Relaxed structures: Fm-3m SrF2(110) on I4/mmm Bi2O2Se(103)

4 cells of SrF2(110) on 3 of Bi2O2Se(103), with [1-11] along [3-3-1]; the film is strained by +3.4% and +0.9% in the plane and −1.9% along its normal. The learned potential PET-MAD placed the film on the substrate, for up to three pairs of terminations. DFT then relaxed up to 6 Å on each side of the interface, with the rest of the substrate held and the rest of the film rigid, and the same atoms of each slab alone.

The interface (48 Bi, 72 F, 48 O, 24 Se and 36 Sr atoms), relaxed in r2SCAN+rVV10:
228
Lattice="-5.8267 -8.4443 0 5.8267 -8.4443 0 0 0 53.76" pbc="T T F"
O -1.971 -10.204 7.366
O 1.914 -10.204 7.366
O -0.029 -1.759 7.366
Bi -1.965 -12.443 7.896
Bi 1.919 -12.443 7.896
Bi -0.023 -3.998 7.896
Se -0.012 -14.897 8.161
Bi -3.964 -9.367 8.2
Bi -0.08 -9.367 8.2
Bi 3.804 -9.367 8.2
Se -1.955 -6.453 8.161
Se 1.93 -6.453 8.161
O -0.02 -11.511 8.705
O -1.963 -3.067 8.705
O 1.922 -3.067 8.705
O -1.952 -12.75 10.09
O 1.933 -12.75 10.09
O -0.009 -4.306 10.09
Bi -3.889 -6.596 10.494
Bi -0.004 -6.596 10.494
Bi 3.88 -6.596 10.494
Se -1.916 -9.255 10.724
Se 1.968 -9.255 10.724
Se 0.026 -0.81 10.724
Bi -0.011 -11.906 11.044
Bi -1.953 -3.462 11.044
Bi 1.931 -3.462 11.044
O -0.008 -14.091 11.512
O -1.95 -5.647 11.512
O 1.934 -5.647 11.512
O -3.885 -7.039 12.876
O 0 -7.039 12.876
O 3.885 -7.039 12.876
Bi -3.884 -9.292 13.411
Bi 0 -9.292 13.411
Bi 3.885 -9.292 13.411
Se -1.942 -11.931 13.578
Se 1.942 -11.931 13.578
Se 0 -3.487 13.578
Bi 0 -14.57 13.746
Bi -1.942 -6.126 13.746
Bi 1.942 -6.126 13.746
O 0 -16.823 14.281
O -1.942 -8.379 14.281
O 1.942 -8.379 14.281
O -3.884 -9.719 15.687
O 0 -9.719 15.687
O 3.885 -9.719 15.687
Bi 0 -11.972 16.223
Bi -1.942 -3.528 16.223
Bi 1.942 -3.528 16.223
Se -3.884 -6.167 16.39
Se 0 -6.167 16.39
Se 3.885 -6.167 16.39
Bi -1.942 -8.806 16.557
Bi 1.942 -8.806 16.557
Bi 0 -0.362 16.557
O -1.942 -11.059 17.093
O 1.942 -11.059 17.093
O 0 -2.615 17.093
O 0 -12.4 18.499
O -1.942 -3.955 18.499
O 1.942 -3.955 18.499
Bi 0 -14.653 19.034
Bi -1.942 -6.208 19.034
Bi 1.942 -6.208 19.034
Se -3.884 -8.848 19.202
Se 0 -8.848 19.202
Se 3.885 -8.848 19.202
Bi -1.942 -11.487 19.369
Bi 1.942 -11.487 19.369
Bi 0 -3.042 19.369
O -1.942 -13.74 19.904
O 1.942 -13.74 19.904
O 0 -5.295 19.904
O 0 -15.08 21.31
O -1.942 -6.636 21.31
O 1.942 -6.636 21.31
Bi -1.942 -8.889 21.846
Bi 1.942 -8.889 21.846
Bi 0 -0.444 21.846
Se 0 -11.528 22.013
Se -1.942 -3.084 22.013
Se 1.942 -3.084 22.013
Bi -3.885 -5.723 22.18
Bi 0 -5.723 22.18
Bi 3.885 -5.723 22.18
O -3.884 -7.976 22.716
O 0 -7.976 22.716
O 3.885 -7.976 22.716
O 1.943 -9.351 24.097
O -1.92 -9.348 24.093
O 0.022 -0.877 24.101
Bi -1.891 -11.553 24.592
Bi 0.016 -3.066 24.629
Bi 2.05 -11.609 24.733
Se 1.884 -5.74 24.846
Se -0.112 -14.177 24.939
Bi 0.048 -8.465 25.027
Bi -3.875 -8.428 25.035
Se -2.026 -5.737 24.97
Bi 3.861 -8.454 25.052
O -3.845 -10.664 25.493
O 0.027 -10.696 25.523
O 3.92 -10.658 25.534
O -1.892 -11.982 26.901
O 0.051 -3.491 26.868
O 2.045 -11.95 26.979
Bi 0.305 -5.718 27.255
Bi -1.539 -14.232 27.422
Se 1.952 -8.489 27.457
Se -5.803 -8.444 27.459
Se -1.914 -8.468 27.607
Bi -3.777 -11.091 27.711
Bi 0.122 -11.093 27.716
Bi -3.298 -6.007 27.702
Bi 3.942 -11.113 27.918
O 0.069 -13.242 28.347
O 1.908 -4.784 28.328
O -1.682 -4.838 28.429
F 2.314 -11.049 30.097
F -3.565 -6.573 30.091
F -0.526 -2.495 30.217
F -3.614 -10.9 30.413
Sr 0.881 -8.704 30.449
F -0.437 -10.89 30.454
Sr -4.994 -8.754 30.45
F -0.447 -6.688 30.484
Sr 0.786 -13.05 30.648
F 2.243 -6.708 30.637
Sr 0.906 -4.655 30.602
F -0.429 -15.15 30.676
Sr 3.783 -10.942 32.299
F -3.485 -8.721 32.345
Sr -2.018 -6.682 32.321
F 2.377 -13.044 32.438
Sr -2.048 -10.87 32.353
F 2.342 -8.914 32.384
F 5.21 -8.897 32.402
F -0.62 -8.792 32.411
Sr 3.776 -6.723 32.437
F -0.677 -12.987 32.53
F -0.643 -4.552 32.457
F 2.377 -4.54 32.497
F -0.541 -15.159 34.427
Sr 0.877 -13.024 34.447
F -3.523 -10.873 34.392
F -0.56 -10.896 34.41
F 2.314 -10.933 34.381
Sr -4.954 -8.805 34.406
Sr 0.865 -8.818 34.406
F -3.515 -6.695 34.387
F -0.569 -6.689 34.379
F 2.282 -6.716 34.423
Sr 0.862 -4.57 34.437
F -0.571 -2.472 34.39
F -0.609 -13.027 36.406
F 2.35 -13.026 36.406
Sr -2.042 -10.915 36.406
Sr 3.784 -10.915 36.406
F -3.477 -8.804 36.406
F -0.609 -8.805 36.406
F 2.35 -8.804 36.406
F 5.218 -8.805 36.406
Sr -2.042 -6.693 36.406
Sr 3.784 -6.693 36.406
F -0.609 -4.583 36.406
F 2.35 -4.582 36.406
F -0.564 -15.137 38.409
Sr 0.871 -13.027 38.409
F -3.522 -10.916 38.409
F -0.564 -10.915 38.409
F 2.304 -10.916 38.409
Sr -4.956 -8.804 38.409
Sr 0.871 -8.804 38.409
F -3.522 -6.694 38.409
F -0.564 -6.693 38.409
F 2.304 -6.694 38.409
Sr 0.871 -4.582 38.409
F -0.564 -2.471 38.409
F -0.609 -13.027 40.412
F 2.35 -13.026 40.413
Sr -2.042 -10.915 40.413
Sr 3.784 -10.915 40.413
F -3.477 -8.804 40.413
F -0.609 -8.805 40.412
F 2.35 -8.804 40.413
F 5.218 -8.805 40.412
Sr -2.042 -6.693 40.413
Sr 3.784 -6.693 40.413
F -0.609 -4.583 40.412
F 2.35 -4.582 40.413
F -0.564 -15.139 42.43
Sr 0.87 -13.025 42.392
F -3.52 -10.916 42.43
F -0.563 -10.917 42.43
F 2.307 -10.916 42.43
Sr -4.956 -8.803 42.392
Sr 0.87 -8.803 42.392
F -3.52 -6.694 42.43
F -0.564 -6.695 42.43
F 2.307 -6.694 42.43
Sr 0.87 -4.581 42.392
F -0.563 -2.473 42.43
F -0.618 -13.029 44.395
F 2.356 -13.029 44.396
F -3.471 -8.807 44.396
F -0.618 -8.807 44.395
F 2.356 -8.807 44.396
F 5.209 -8.807 44.395
F -0.618 -4.585 44.395
F 2.356 -4.584 44.396
Sr -2.044 -10.918 44.488
Sr 3.783 -10.918 44.488
Sr -2.044 -6.696 44.488
Sr 3.783 -6.696 44.488
Sr 0.869 -13.031 46.259
Sr -4.958 -8.809 46.259
Sr 0.869 -8.809 46.259
Sr 0.869 -4.587 46.259
F -0.464 -15.142 46.383
F -3.624 -10.919 46.384
F -0.464 -10.92 46.383
F 2.203 -10.919 46.384
F -3.624 -6.697 46.384
F -0.464 -6.698 46.383
F 2.203 -6.696 46.384
F -0.464 -2.475 46.383

The strained slab of Fm-3m SrF2(110) alone (72 F and 36 Sr atoms), relaxed in r2SCAN+rVV10:
108
Lattice="-5.8267 -8.4443 0 5.8267 -8.4443 0 0 0 30.24" pbc="T T F"
F -0.458 -15.142 7.15
F -3.617 -10.919 7.146
F -0.457 -10.92 7.147
F 2.209 -10.919 7.146
F -3.618 -6.697 7.144
F -0.457 -6.699 7.146
F 2.208 -6.697 7.147
F -0.457 -2.475 7.145
Sr 0.875 -13.031 7.271
Sr -4.951 -8.809 7.271
Sr 0.875 -8.809 7.27
Sr 0.876 -4.587 7.271
Sr -2.038 -10.918 9.04
Sr 3.79 -10.918 9.039
Sr -2.038 -6.696 9.039
Sr 3.789 -6.696 9.042
F -0.611 -13.028 9.137
F 2.362 -13.03 9.134
F -3.463 -8.807 9.134
F -0.612 -8.807 9.135
F 2.363 -8.809 9.134
F 5.216 -8.809 9.135
F -0.611 -4.585 9.134
F 2.363 -4.585 9.135
F -0.561 -15.14 11.101
Sr 0.877 -13.027 11.139
F -3.515 -10.916 11.102
F -0.56 -10.917 11.102
F 2.311 -10.918 11.101
Sr -4.951 -8.806 11.139
Sr 0.876 -8.806 11.139
F -3.515 -6.695 11.101
F -0.561 -6.695 11.101
F 2.311 -6.695 11.102
Sr 0.875 -4.583 11.139
F -0.56 -2.474 11.101
F -0.604 -13.028 13.118
F 2.354 -13.027 13.118
Sr -2.038 -10.916 13.118
Sr 3.789 -10.916 13.118
F -3.472 -8.805 13.118
F -0.604 -8.806 13.118
F 2.354 -8.805 13.118
F 5.223 -8.806 13.118
Sr -2.038 -6.694 13.118
Sr 3.789 -6.694 13.118
F -0.604 -4.583 13.118
F 2.354 -4.583 13.118
F -0.559 -15.138 15.121
Sr 0.876 -13.027 15.122
F -3.518 -10.917 15.121
F -0.559 -10.916 15.121
F 2.309 -10.917 15.121
Sr -4.951 -8.805 15.122
Sr 0.876 -8.805 15.122
F -3.518 -6.694 15.121
F -0.559 -6.694 15.121
F 2.309 -6.694 15.121
Sr 0.876 -4.583 15.122
F -0.559 -2.472 15.121
F -0.604 -13.028 17.124
F 2.354 -13.027 17.125
Sr -2.038 -10.916 17.125
Sr 3.789 -10.916 17.125
F -3.472 -8.805 17.125
F -0.604 -8.806 17.124
F 2.354 -8.805 17.125
F 5.223 -8.806 17.124
Sr -2.038 -6.694 17.125
Sr 3.789 -6.694 17.125
F -0.604 -4.583 17.124
F 2.354 -4.583 17.125
F -0.559 -15.14 19.142
Sr 0.875 -13.026 19.104
F -3.515 -10.917 19.143
F -0.559 -10.918 19.142
F 2.312 -10.917 19.143
Sr -4.951 -8.804 19.104
Sr 0.875 -8.804 19.104
F -3.515 -6.695 19.143
F -0.559 -6.696 19.142
F 2.312 -6.695 19.143
Sr 0.875 -4.582 19.104
F -0.559 -2.474 19.142
F -0.613 -13.03 21.107
F 2.361 -13.03 21.108
F -3.466 -8.807 21.108
F -0.613 -8.807 21.107
F 2.361 -8.807 21.108
F 5.214 -8.807 21.107
F -0.613 -4.585 21.107
F 2.361 -4.585 21.108
Sr -2.039 -10.919 21.2
Sr 3.788 -10.919 21.2
Sr -2.039 -6.697 21.2
Sr 3.788 -6.697 21.2
Sr 0.874 -13.032 22.971
Sr -4.953 -8.81 22.971
Sr 0.874 -8.81 22.971
Sr 0.874 -4.588 22.971
F -0.459 -15.143 23.096
F -3.619 -10.919 23.096
F -0.459 -10.921 23.096
F 2.208 -10.919 23.096
F -3.619 -6.697 23.096
F -0.459 -6.698 23.096
F 2.208 -6.697 23.096
F -0.459 -2.476 23.096
